Relaxed structures from a DFT study of the reaction C6H6N* + H2 → aniline + H* at a full inhibitor layer of aniline (bound by aniline → C6H6N* + ½ H2; 2.0 per nm²) on bare Co(0001)

They can include metastable forms and reference structures, such as a clean host or a free molecule. Learned potentials proposed many of the starting structures, and made any amorphous part.

A slab (C18Co112H18N3, net moment 199.4 μB), relaxed in r2SCAN+rVV10 with the first 56 atoms held:
151
Lattice="13.0347 0 0 -6.5174 11.2884 0 0 0 25" pbc="T T F"
Co 3.724 0.537 6
Co 10.242 0.537 6
Co -0.466 1.344 6
Co 6.052 1.344 6
Co 1.862 2.15 6
Co 8.38 2.15 6
Co 4.19 2.957 6
Co 10.707 2.957 6
Co 0 3.763 6
Co 6.517 3.763 6
Co 2.328 4.569 6
Co 8.845 4.569 6
Co -1.862 5.375 6
Co 4.655 5.375 6
Co 0.465 6.182 6
Co 6.983 6.182 6
Co -3.724 6.988 6
Co 2.793 6.988 6
Co -1.397 7.794 6
Co 5.121 7.794 6
Co 0.931 8.601 6
Co 7.448 8.601 6
Co -3.259 9.407 6
Co 3.259 9.407 6
Co -0.931 10.213 6
Co 5.586 10.213 6
Co -5.121 11.02 6
Co 1.397 11.02 6
Co 5.121 0.269 8.001
Co 11.638 0.269 8.001
Co 0.931 1.075 8.001
Co 7.448 1.075 8.001
Co 3.259 1.881 8.001
Co 9.776 1.881 8.001
Co -0.931 2.688 8.001
Co 5.586 2.688 8.001
Co 1.397 3.494 8.001
Co 7.914 3.494 8.001
Co 3.724 4.3 8.001
Co 10.242 4.3 8.001
Co -0.465 5.107 8.001
Co 6.052 5.107 8.001
Co 1.862 5.913 8.001
Co 8.38 5.913 8.001
Co -2.328 6.719 8.001
Co 4.19 6.719 8.001
Co 0 7.526 8.001
Co 6.517 7.526 8.001
Co -4.19 8.332 8.001
Co 2.328 8.332 8.001
Co -1.862 9.138 8.001
Co 4.655 9.138 8.001
Co 0.466 9.945 8.001
Co 6.983 9.945 8.001
Co -3.724 10.751 8.001
Co 2.793 10.751 8.001
Co 10.259 0.553 10.036
Co 4.198 2.935 10.046
Co 4.667 5.389 10.042
Co 7.011 6.181 10.044
Co -3.739 7.001 10.046
Co -1.369 7.788 10.048
Co 5.119 7.798 10.026
Co 7.435 8.637 10.046
Co -3.257 9.415 10.006
Co 3.735 0.525 10.081
Co 6.048 1.336 10.119
Co -0.45 1.36 10.055
Co 1.862 2.149 10.104
Co 8.381 2.137 10.053
Co 10.706 2.979 10.054
Co 0.037 3.784 10.057
Co 6.512 3.757 10.052
Co 2.331 4.572 10.052
Co 8.87 4.596 10.087
Co -1.856 5.365 10.052
Co 0.489 6.214 10.079
Co 2.792 7.015 10.085
Co 0.94 8.591 10.107
Co 3.237 9.402 10.054
Co -0.921 10.233 10.06
Co 5.594 10.222 10.052
Co -5.149 11.042 10.122
Co 1.394 11.034 10.05
Co -0.902 2.72 11.918
Co 7.949 3.504 11.93
Co 3.793 4.274 11.923
Co -2.379 6.725 11.922
Co 6.497 7.527 11.914
Co -4.216 8.358 11.928
Co -1.882 9.137 11.904
Co 4.653 9.161 11.927
Co 2.798 10.787 11.932
Co 11.66 0.275 11.954
Co 3.326 1.858 12.013
Co 9.814 1.884 11.973
Co -0.48 5.124 11.955
Co 6.061 5.134 11.97
Co 1.915 5.921 12.008
Co 4.242 6.742 11.988
Co 0.465 9.969 11.988
Co -3.751 10.69 11.962
Co 0.897 1.126 12.141
Co 7.425 1.074 12.083
Co 5.627 2.693 12.054
Co 1.423 3.504 12.08
Co 10.298 4.3 12.113
Co 8.363 5.959 12.102
Co -0.072 7.535 12.12
Co 6.932 9.889 12.148
Co 5.122 0.233 12.151
Co 2.367 8.387 12.15
N 4.053 0.886 13.739
N 6.774 2.198 13.659
N 2.126 4.537 13.723
C 2.784 0.332 13.945
C 9.129 2.978 13.914
C 7.716 3.232 13.91
C 7.303 4.607 13.92
C 0.367 6.204 13.939
H 3.085 4.367 14.047
C 1.769 5.857 13.979
C 2.744 6.923 14.026
C -3.877 10.2 14.003
C 1.621 1.176 14.14
H 9.447 1.935 14.065
H 6.237 4.804 14.095
C -0.048 7.559 14.145
C 0.941 8.599 14.094
C -5.201 9.624 14.116
C 0.333 0.6 14.21
C 10.084 4.023 14.167
H -0.331 5.393 14.165
C 9.634 5.37 14.192
C 8.24 5.67 14.153
C 2.332 8.283 14.198
C 6.687 10.455 14.188
H 4.237 1.718 14.294
H 3.78 6.658 14.251
H -3.015 9.621 14.319
H 0.626 9.61 14.351
H 6.497 1.651 14.471
H 1.773 2.199 14.467
H -2.716 6.148 14.516
H -1.03 7.78 14.543
H 7.753 8.603 14.468
H -0.494 1.203 14.568
H -1.976 3.765 14.563
H 7.881 6.6 14.574
H 3.024 9.017 14.592
H 5.758 10.039 14.559

A slab (C18Co112H20N3, net moment 199.2 μB), relaxed in r2SCAN+rVV10 with the first 56 atoms held:
153
Lattice="13.0347 0 0 -6.5174 11.2884 0 0 0 25" pbc="T T F"
Co 3.724 0.537 6
Co 10.242 0.537 6
Co -0.466 1.344 6
Co 6.052 1.344 6
Co 1.862 2.15 6
Co 8.38 2.15 6
Co 4.19 2.957 6
Co 10.707 2.957 6
Co 0 3.763 6
Co 6.517 3.763 6
Co 2.328 4.569 6
Co 8.845 4.569 6
Co -1.862 5.375 6
Co 4.655 5.375 6
Co 0.465 6.182 6
Co 6.983 6.182 6
Co -3.724 6.988 6
Co 2.793 6.988 6
Co -1.397 7.794 6
Co 5.121 7.794 6
Co 0.931 8.601 6
Co 7.448 8.601 6
Co -3.259 9.407 6
Co 3.259 9.407 6
Co -0.931 10.213 6
Co 5.586 10.213 6
Co -5.121 11.02 6
Co 1.397 11.02 6
Co 5.121 0.269 8.001
Co 11.638 0.269 8.001
Co 0.931 1.075 8.001
Co 7.448 1.075 8.001
Co 3.259 1.881 8.001
Co 9.776 1.881 8.001
Co -0.931 2.688 8.001
Co 5.586 2.688 8.001
Co 1.397 3.494 8.001
Co 7.914 3.494 8.001
Co 3.724 4.3 8.001
Co 10.242 4.3 8.001
Co -0.465 5.107 8.001
Co 6.052 5.107 8.001
Co 1.862 5.913 8.001
Co 8.38 5.913 8.001
Co -2.328 6.719 8.001
Co 4.19 6.719 8.001
Co 0 7.526 8.001
Co 6.517 7.526 8.001
Co -4.19 8.332 8.001
Co 2.328 8.332 8.001
Co -1.862 9.138 8.001
Co 4.655 9.138 8.001
Co 0.466 9.945 8.001
Co 6.983 9.945 8.001
Co -3.724 10.751 8.001
Co 2.793 10.751 8.001
Co 6.501 3.75 10.038
Co -1.854 5.369 10.043
Co 4.66 5.388 10.047
Co 7.01 6.171 10.04
Co -3.739 6.997 10.044
Co -1.365 7.794 10.045
Co 5.118 7.797 10.03
Co -3.26 9.407 10.007
Co 5.593 10.222 10.048
Co 1.389 11.032 10.038
Co 3.728 0.521 10.079
Co 10.252 0.572 10.056
Co 6.04 1.342 10.108
Co -0.453 1.363 10.058
Co 1.855 2.145 10.104
Co 8.399 2.134 10.072
Co 4.187 2.934 10.054
Co 10.699 2.972 10.066
Co 0.033 3.784 10.059
Co 2.326 4.57 10.051
Co 8.879 4.581 10.072
Co 0.489 6.217 10.077
Co 2.792 7.017 10.086
Co 0.944 8.595 10.103
Co 7.434 8.627 10.052
Co 3.238 9.408 10.055
Co -0.923 10.235 10.061
Co -5.155 11.037 10.119
Co -0.914 2.721 11.926
Co 7.894 3.535 11.901
Co 3.783 4.274 11.935
Co -2.362 6.739 11.911
Co 6.506 7.499 11.92
Co -4.216 8.336 11.945
Co -1.882 9.141 11.907
Co 4.653 9.166 11.927
Co 2.799 10.803 11.926
Co 11.639 0.286 11.951
Co 3.309 1.846 12.01
Co -0.466 5.129 11.952
Co 6.055 5.122 11.969
Co 1.915 5.918 12.002
Co 4.245 6.742 11.993
Co 0.467 9.967 11.981
Co -3.755 10.68 11.956
Co 5.122 0.232 12.148
Co 0.889 1.106 12.143
Co 7.432 1.077 12.051
Co 9.785 1.953 12.136
Co 5.607 2.692 12.062
Co 1.425 3.486 12.082
Co 10.317 4.347 12.097
Co 8.386 5.922 12.082
Co -0.06 7.543 12.118
Co 6.925 9.876 12.133
Co 2.37 8.385 12.151
N 4.021 0.857 13.731
N 6.685 2.11 13.67
N 2.177 4.512 13.709
C 2.764 0.278 13.942
C 7.774 2.987 13.886
C 7.526 4.403 13.874
C 0.41 6.161 13.923
H 3.133 4.338 14.042
C 1.813 5.83 13.972
C 2.773 6.908 14.02
C -3.867 10.142 13.989
C 9.12 2.493 14.089
H 6.496 4.71 14.092
C 9.937 4.852 14.135
H -0.272 5.332 14.137
C 8.586 5.357 14.087
C -0.029 7.508 14.142
C 0.946 8.56 14.102
C -5.179 9.537 14.098
C 0.314 0.492 14.217
C 1.587 1.098 14.152
C 10.193 3.446 14.16
H 3.814 6.657 14.241
C 2.342 8.262 14.199
C 6.695 10.346 14.186
H 4.203 1.684 14.296
H -2.993 9.576 14.299
H 6.487 1.465 14.43
H 7.795 8.505 14.427
H 0.621 9.565 14.367
H 9.246 1.512 14.539
H 1.722 2.12 14.486
H 11.16 3.112 14.522
H -2.334 5.516 14.524
H -1.015 7.704 14.545
H -0.53 1.074 14.574
H 8.359 6.276 14.617
H 3.026 9.003 14.593
H 5.774 9.908 14.552
H -1.201 10.898 15.637
H -0.862 10.682 16.266

A slab (C18Co112H20N3, net moment 199.2 μB), relaxed in r2SCAN+rVV10 with the first 56 atoms held:
153
Lattice="13.0347 0 0 -6.5174 11.2884 0 0 0 25" pbc="T T F"
Co 3.724 0.537 6
Co 10.242 0.537 6
Co -0.466 1.344 6
Co 6.052 1.344 6
Co 1.862 2.15 6
Co 8.38 2.15 6
Co 4.19 2.957 6
Co 10.707 2.957 6
Co 0 3.763 6
Co 6.517 3.763 6
Co 2.328 4.569 6
Co 8.845 4.569 6
Co -1.862 5.375 6
Co 4.655 5.375 6
Co 0.465 6.182 6
Co 6.983 6.182 6
Co -3.724 6.988 6
Co 2.793 6.988 6
Co -1.397 7.794 6
Co 5.121 7.794 6
Co 0.931 8.601 6
Co 7.448 8.601 6
Co -3.259 9.407 6
Co 3.259 9.407 6
Co -0.931 10.213 6
Co 5.586 10.213 6
Co -5.121 11.02 6
Co 1.397 11.02 6
Co 5.121 0.269 8.001
Co 11.638 0.269 8.001
Co 0.931 1.075 8.001
Co 7.448 1.075 8.001
Co 3.259 1.881 8.001
Co 9.776 1.881 8.001
Co -0.931 2.688 8.001
Co 5.586 2.688 8.001
Co 1.397 3.494 8.001
Co 7.914 3.494 8.001
Co 3.724 4.3 8.001
Co 10.242 4.3 8.001
Co -0.465 5.107 8.001
Co 6.052 5.107 8.001
Co 1.862 5.913 8.001
Co 8.38 5.913 8.001
Co -2.328 6.719 8.001
Co 4.19 6.719 8.001
Co 0 7.526 8.001
Co 6.517 7.526 8.001
Co -4.19 8.332 8.001
Co 2.328 8.332 8.001
Co -1.862 9.138 8.001
Co 4.655 9.138 8.001
Co 0.466 9.945 8.001
Co 6.983 9.945 8.001
Co -3.724 10.751 8.001
Co 2.793 10.751 8.001
Co 10.259 0.546 10.04
Co 8.375 2.129 10.039
Co 4.195 2.93 10.037
Co 10.698 2.979 10.049
Co 2.331 4.568 10.049
Co -1.857 5.365 10.049
Co -3.735 7.001 10.036
Co -1.363 7.792 10.045
Co 5.122 7.79 10.03
Co 7.435 8.63 10.045
Co -3.253 9.415 10.002
Co 3.74 0.523 10.077
Co 6.058 1.33 10.11
Co -0.452 1.358 10.06
Co 1.857 2.147 10.103
Co 0.029 3.782 10.065
Co 6.504 3.777 10.063
Co 8.853 4.606 10.072
Co 4.684 5.383 10.059
Co 0.485 6.207 10.085
Co 7.004 6.171 10.052
Co 2.792 7.006 10.085
Co 0.947 8.584 10.105
Co 3.242 9.395 10.057
Co -0.914 10.233 10.061
Co 5.595 10.22 10.054
Co -5.148 11.039 10.119
Co 1.402 11.026 10.054
Co -0.928 2.723 11.927
Co 7.976 3.464 11.899
Co 3.801 4.27 11.918
Co -2.368 6.738 11.91
Co 6.5 7.513 11.918
Co -4.207 8.377 11.923
Co -1.875 9.146 11.902
Co 4.655 9.147 11.928
Co 2.803 10.776 11.941
Co 11.655 0.277 11.962
Co 3.315 1.861 11.998
Co 9.806 1.883 11.969
Co 5.629 2.688 12.023
Co -0.511 5.114 11.973
Co 1.909 5.906 12.007
Co 4.242 6.719 11.98
Co 0.467 9.954 11.985
Co -3.748 10.699 11.958
Co 7.442 1.05 12.094
Co 0.891 1.114 12.143
Co 1.414 3.49 12.076
Co 10.241 4.318 12.088
Co 6.12 5.106 12.124
Co 8.396 6.004 12.089
Co -0.068 7.531 12.123
Co 6.929 9.887 12.134
Co 5.122 0.24 12.161
Co 2.366 8.375 12.158
N 6.727 2.072 13.648
N 4.01 0.872 13.744
N 2.142 4.515 13.711
C 2.752 0.298 13.944
C 7.445 3.273 13.877
C 8.88 3.264 13.883
C 0.377 6.17 13.934
H 3.105 4.351 14.024
C 1.78 5.831 13.976
C 2.749 6.901 14.026
C -3.876 10.163 13.992
C 1.573 1.118 14.147
H 9.357 2.302 14.102
C 6.731 4.52 14.07
C 9.641 4.474 14.093
H -0.32 5.353 14.149
C 7.486 5.738 14.136
C 8.917 5.725 14.13
C -0.047 7.521 14.149
C 0.936 8.566 14.107
C -5.188 9.558 14.099
C 0.298 0.512 14.211
H 3.789 6.64 14.244
C 2.33 8.257 14.206
C 6.683 10.365 14.184
H 4.148 1.735 14.267
H -3.002 9.602 14.311
H 7.793 8.531 14.442
H 0.619 9.576 14.366
H 6.282 1.651 14.459
H 1.705 2.14 14.483
H 5.753 4.475 14.543
H -3.601 6.598 14.517
H 6.981 6.624 14.506
H -1.034 7.726 14.544
H -0.544 1.097 14.565
H -2.451 4.404 14.627
H 3.018 8.992 14.603
H 5.764 9.927 14.555
H 10 0.061 14.869
H 10.03 0.014 15.616

A slab (C18Co112H18N3, net moment 199.2 μB), relaxed in r2SCAN+rVV10 with the first 56 atoms held:
151
Lattice="13.0347 0 0 -6.5174 11.2884 0 0 0 25" pbc="T T F"
Co 3.724 0.537 6
Co 10.242 0.537 6
Co -0.466 1.344 6
Co 6.052 1.344 6
Co 1.862 2.15 6
Co 8.38 2.15 6
Co 4.19 2.957 6
Co 10.707 2.957 6
Co 0 3.763 6
Co 6.517 3.763 6
Co 2.328 4.569 6
Co 8.845 4.569 6
Co -1.862 5.375 6
Co 4.655 5.375 6
Co 0.465 6.182 6
Co 6.983 6.182 6
Co -3.724 6.988 6
Co 2.793 6.988 6
Co -1.397 7.794 6
Co 5.121 7.794 6
Co 0.931 8.601 6
Co 7.448 8.601 6
Co -3.259 9.407 6
Co 3.259 9.407 6
Co -0.931 10.213 6
Co 5.586 10.213 6
Co -5.121 11.02 6
Co 1.397 11.02 6
Co 5.121 0.269 8.001
Co 11.638 0.269 8.001
Co 0.931 1.075 8.001
Co 7.448 1.075 8.001
Co 3.259 1.881 8.001
Co 9.776 1.881 8.001
Co -0.931 2.688 8.001
Co 5.586 2.688 8.001
Co 1.397 3.494 8.001
Co 7.914 3.494 8.001
Co 3.724 4.3 8.001
Co 10.242 4.3 8.001
Co -0.465 5.107 8.001
Co 6.052 5.107 8.001
Co 1.862 5.913 8.001
Co 8.38 5.913 8.001
Co -2.328 6.719 8.001
Co 4.19 6.719 8.001
Co 0 7.526 8.001
Co 6.517 7.526 8.001
Co -4.19 8.332 8.001
Co 2.328 8.332 8.001
Co -1.862 9.138 8.001
Co 4.655 9.138 8.001
Co 0.466 9.945 8.001
Co 6.983 9.945 8.001
Co -3.724 10.751 8.001
Co 2.793 10.751 8.001
Co 6.501 3.75 10.037
Co -1.854 5.369 10.042
Co 4.659 5.387 10.048
Co 7.01 6.17 10.04
Co -3.739 6.997 10.044
Co -1.364 7.794 10.045
Co 5.118 7.796 10.03
Co -3.26 9.407 10.007
Co 5.593 10.221 10.048
Co 1.39 11.032 10.038
Co 3.728 0.521 10.08
Co 10.252 0.571 10.056
Co 6.04 1.343 10.108
Co -0.453 1.362 10.058
Co 1.855 2.144 10.104
Co 8.4 2.135 10.072
Co 4.187 2.934 10.055
Co 10.699 2.971 10.066
Co 0.033 3.784 10.06
Co 2.325 4.57 10.051
Co 8.88 4.581 10.072
Co 0.488 6.217 10.078
Co 2.791 7.017 10.087
Co 0.944 8.594 10.103
Co 7.434 8.626 10.052
Co 3.237 9.408 10.055
Co -0.923 10.235 10.06
Co -5.155 11.037 10.119
Co -0.914 2.719 11.927
Co 7.894 3.536 11.9
Co 3.782 4.275 11.935
Co -2.362 6.738 11.909
Co 6.506 7.499 11.921
Co -4.216 8.335 11.946
Co -1.882 9.141 11.905
Co 4.652 9.165 11.928
Co 2.798 10.803 11.927
Co 11.639 0.286 11.95
Co 7.432 1.078 12.048
Co 3.309 1.846 12.012
Co -0.467 5.128 11.952
Co 6.055 5.122 11.968
Co 1.916 5.919 12.004
Co 4.245 6.743 11.992
Co 0.468 9.967 11.979
Co -3.754 10.679 11.956
Co 5.123 0.232 12.148
Co 0.889 1.105 12.144
Co 9.785 1.952 12.135
Co 5.605 2.694 12.063
Co 1.425 3.485 12.081
Co 10.317 4.347 12.096
Co 8.387 5.922 12.083
Co -0.061 7.543 12.12
Co 6.925 9.875 12.133
Co 2.37 8.387 12.154
N 4.026 0.853 13.732
N 6.685 2.108 13.668
N 2.175 4.508 13.706
C 2.769 0.275 13.942
C 7.775 2.984 13.885
C 7.528 4.4 13.874
C 0.403 6.149 13.922
H 3.133 4.335 14.035
C 1.807 5.824 13.974
C 2.763 6.906 14.022
C -3.862 10.138 13.988
C 9.121 2.488 14.089
H 6.499 4.708 14.093
C 9.94 4.846 14.135
H -0.276 5.317 14.133
C 8.59 5.353 14.086
C -0.043 7.493 14.144
C 0.927 8.55 14.107
C -5.175 9.534 14.098
C 0.318 0.49 14.218
C 1.592 1.095 14.153
C 10.194 3.441 14.158
H 3.805 6.659 14.245
C 2.325 8.258 14.202
C 6.699 10.343 14.187
H 4.207 1.68 14.297
H -2.988 9.575 14.301
H 6.483 1.463 14.427
H 7.799 8.502 14.426
H 0.595 9.553 14.37
H 9.247 1.507 14.54
H 1.727 2.118 14.487
H 11.161 3.105 14.521
H -2.331 5.51 14.525
H -1.032 7.684 14.542
H -0.525 1.071 14.576
H 8.364 6.272 14.617
H 3.004 9 14.603
H 5.779 9.905 14.553

A slab (C12Co112H13N2, net moment 199.9 μB), relaxed in r2SCAN+rVV10 with the first 56 atoms held:
139
Lattice="13.0347 0 0 -6.5174 11.2884 0 0 0 25" pbc="T T F"
Co 3.724 0.537 6
Co 10.242 0.537 6
Co -0.466 1.344 6
Co 6.052 1.344 6
Co 1.862 2.15 6
Co 8.38 2.15 6
Co 4.19 2.957 6
Co 10.707 2.957 6
Co 0 3.763 6
Co 6.517 3.763 6
Co 2.328 4.569 6
Co 8.845 4.569 6
Co -1.862 5.375 6
Co 4.655 5.375 6
Co 0.465 6.182 6
Co 6.983 6.182 6
Co -3.724 6.988 6
Co 2.793 6.988 6
Co -1.397 7.794 6
Co 5.121 7.794 6
Co 0.931 8.601 6
Co 7.448 8.601 6
Co -3.259 9.407 6
Co 3.259 9.407 6
Co -0.931 10.213 6
Co 5.586 10.213 6
Co -5.121 11.02 6
Co 1.397 11.02 6
Co 5.121 0.269 8.001
Co 11.638 0.269 8.001
Co 0.931 1.075 8.001
Co 7.448 1.075 8.001
Co 3.259 1.881 8.001
Co 9.776 1.881 8.001
Co -0.931 2.688 8.001
Co 5.586 2.688 8.001
Co 1.397 3.494 8.001
Co 7.914 3.494 8.001
Co 3.724 4.3 8.001
Co 10.242 4.3 8.001
Co -0.465 5.107 8.001
Co 6.052 5.107 8.001
Co 1.862 5.913 8.001
Co 8.38 5.913 8.001
Co -2.328 6.719 8.001
Co 4.19 6.719 8.001
Co 0 7.526 8.001
Co 6.517 7.526 8.001
Co -4.19 8.332 8.001
Co 2.328 8.332 8.001
Co -1.862 9.138 8.001
Co 4.655 9.138 8.001
Co 0.466 9.945 8.001
Co 6.983 9.945 8.001
Co -3.724 10.751 8.001
Co 2.793 10.751 8.001
Co 3.734 0.54 10.042
Co 10.249 0.552 10.041
Co -0.46 1.353 10.044
Co 4.209 2.955 10.046
Co 5.131 7.807 10.046
Co 7.453 8.625 10.04
Co -3.246 9.415 10.049
Co 5.589 10.231 10.045
Co -5.11 11.033 10.049
Co 6.058 1.356 10.102
Co 8.379 2.135 10.063
Co 1.866 2.171 10.065
Co 10.712 2.978 10.064
Co 0.036 3.774 10.078
Co 6.507 3.765 10.059
Co 2.328 4.566 10.064
Co 8.869 4.599 10.091
Co -1.853 5.369 10.058
Co 4.661 5.396 10.053
Co 0.486 6.213 10.074
Co 7.008 6.189 10.063
Co -3.731 6.998 10.054
Co 2.796 7.02 10.089
Co -1.371 7.799 10.079
Co 0.943 8.593 10.132
Co 3.247 9.402 10.069
Co -0.913 10.212 10.053
Co 1.381 11.025 10.069
Co 3.275 1.848 11.947
Co -0.894 2.682 11.947
Co 7.926 3.513 11.931
Co 3.79 4.258 11.95
Co -2.37 6.739 11.936
Co 6.523 7.572 11.95
Co 2.79 10.792 11.939
Co 5.073 0.235 11.995
Co 11.646 0.281 11.975
Co 0.93 1.075 11.973
Co 9.809 1.885 11.984
Co -0.483 5.105 11.964
Co 6.063 5.141 11.974
Co 1.917 5.908 11.997
Co 4.25 6.744 11.998
Co -4.198 8.374 11.955
Co -1.9 9.141 12.003
Co 4.68 9.185 11.957
Co 6.985 9.961 11.978
Co -3.757 10.763 11.98
Co 7.423 1.083 12.09
Co 5.585 2.639 12.106
Co 1.415 3.46 12.125
Co 10.293 4.29 12.1
Co 8.371 5.973 12.116
Co -0.045 7.509 12.114
Co 0.464 9.967 12.056
Co 2.375 8.398 12.16
H -1.028 10.243 13.04
N 6.791 2.19 13.663
N 2.17 4.472 13.689
C 9.126 3.018 13.914
C 7.708 3.251 13.909
C 7.274 4.619 13.929
C 0.445 6.172 13.935
C 1.839 5.795 13.967
C 2.832 6.843 14.007
H 9.462 1.985 14.084
H 3.084 4.224 14.08
H 6.202 4.798 14.091
C 10.061 4.083 14.158
H -0.269 5.371 14.156
C 9.585 5.425 14.19
C 8.189 5.7 14.169
H 3.869 6.557 14.209
C 0.059 7.532 14.157
C 2.451 8.206 14.216
C 1.07 8.55 14.152
H 0.782 9.557 14.444
H 6.409 1.742 14.491
H -2.775 6.214 14.507
H -1.997 3.838 14.557
H 7.818 6.643 14.551
H -0.922 7.768 14.551
H 3.174 8.919 14.59

A slab (C12Co112H13N2, net moment 199.6 μB), relaxed in r2SCAN+rVV10 with the first 56 atoms held:
139
Lattice="13.0347 0 0 -6.5174 11.2884 0 0 0 25" pbc="T T F"
Co 3.724 0.538 6
Co 10.242 0.538 6
Co -0.466 1.344 6
Co 6.052 1.344 6
Co 1.862 2.15 6
Co 8.38 2.15 6
Co 4.19 2.956 6
Co 10.707 2.956 6
Co 0 3.763 6
Co 6.517 3.763 6
Co 2.328 4.569 6
Co 8.845 4.569 6
Co -1.862 5.375 6
Co 4.655 5.375 6
Co 0.466 6.182 6
Co 6.983 6.182 6
Co -3.724 6.988 6
Co 2.793 6.988 6
Co -1.397 7.794 6
Co 5.121 7.794 6
Co 0.931 8.601 6
Co 7.448 8.601 6
Co -3.259 9.407 6
Co 3.259 9.407 6
Co -0.931 10.213 6
Co 5.586 10.213 6
Co -5.121 11.02 6
Co 1.397 11.02 6
Co 5.121 0.269 8.001
Co 11.638 0.269 8.001
Co 0.931 1.075 8.001
Co 7.448 1.075 8.001
Co 3.259 1.881 8.001
Co 9.776 1.881 8.001
Co -0.931 2.688 8.001
Co 5.586 2.688 8.001
Co 1.397 3.494 8.001
Co 7.914 3.494 8.001
Co 3.724 4.3 8.001
Co 10.242 4.3 8.001
Co -0.466 5.107 8.001
Co 6.052 5.107 8.001
Co 1.862 5.913 8.001
Co 8.38 5.913 8.001
Co -2.328 6.719 8.001
Co 4.19 6.719 8.001
Co 0 7.526 8.001
Co 6.517 7.526 8.001
Co -4.19 8.332 8.001
Co 2.328 8.332 8.001
Co -1.862 9.138 8.001
Co 4.655 9.138 8.001
Co 0.466 9.945 8.001
Co 6.983 9.945 8.001
Co -3.724 10.751 8.001
Co 2.793 10.751 8.001
Co 3.739 0.538 10.041
Co 10.253 0.553 10.042
Co -0.455 1.352 10.043
Co 0.466 6.213 10.048
Co 5.133 7.802 10.044
Co 7.455 8.62 10.042
Co 5.594 10.229 10.043
Co -5.106 11.03 10.048
Co 6.055 1.352 10.1
Co 8.381 2.131 10.063
Co 1.872 2.168 10.061
Co 4.203 2.97 10.065
Co 10.712 2.977 10.064
Co 0.035 3.774 10.067
Co 6.506 3.758 10.06
Co 2.342 4.571 10.074
Co 8.869 4.594 10.093
Co -1.856 5.365 10.067
Co 4.653 5.38 10.074
Co 7.004 6.184 10.062
Co -3.73 6.992 10.057
Co 2.807 7.025 10.061
Co -1.376 7.798 10.085
Co 0.944 8.585 10.126
Co -3.245 9.412 10.051
Co 3.253 9.409 10.061
Co -0.913 10.207 10.052
Co 1.382 11.022 10.066
Co 3.282 1.83 11.941
Co -0.882 2.684 11.948
Co 7.928 3.507 11.931
Co 1.877 5.947 11.922
Co -2.359 6.733 11.945
Co 6.521 7.564 11.948
Co 4.679 9.186 11.949
Co 2.788 10.792 11.939
Co 5.076 0.224 11.999
Co 11.647 0.281 11.974
Co 0.933 1.073 11.973
Co 9.815 1.887 11.986
Co -0.458 5.091 11.965
Co 6.055 5.126 11.971
Co 4.237 6.735 11.986
Co -4.195 8.366 11.958
Co -1.896 9.137 12.011
Co 0.462 9.962 12.044
Co 6.986 9.956 11.978
Co -3.759 10.754 11.981
Co 7.427 1.077 12.087
Co 5.584 2.625 12.104
Co 1.433 3.448 12.1
Co 3.76 4.236 12.079
Co 10.299 4.288 12.109
Co 8.369 5.968 12.11
Co -0.037 7.51 12.128
Co 2.375 8.402 12.131
H -1.005 10.227 13.048
N 2.449 4.334 13.622
N 6.789 2.182 13.661
C 9.121 3.015 13.924
C 7.703 3.244 13.909
C 7.264 4.611 13.919
C 2.002 5.658 13.888
C 0.598 5.988 13.923
C 2.931 6.759 13.886
H 9.459 1.983 14.096
H 6.19 4.783 14.079
H -0.095 5.16 14.114
H 3.989 6.51 14.059
C 10.052 4.083 14.166
C 9.572 5.423 14.191
C 8.175 5.695 14.161
C 0.152 7.332 14.173
C 2.506 8.105 14.159
C 1.112 8.391 14.179
H 2.582 3.742 14.436
H 6.423 1.716 14.485
H -2.792 6.216 14.507
H 7.8 6.637 14.542
H 3.217 8.822 14.55
H 0.791 9.376 14.506
H -2.006 3.845 14.569
H -0.829 7.509 14.596
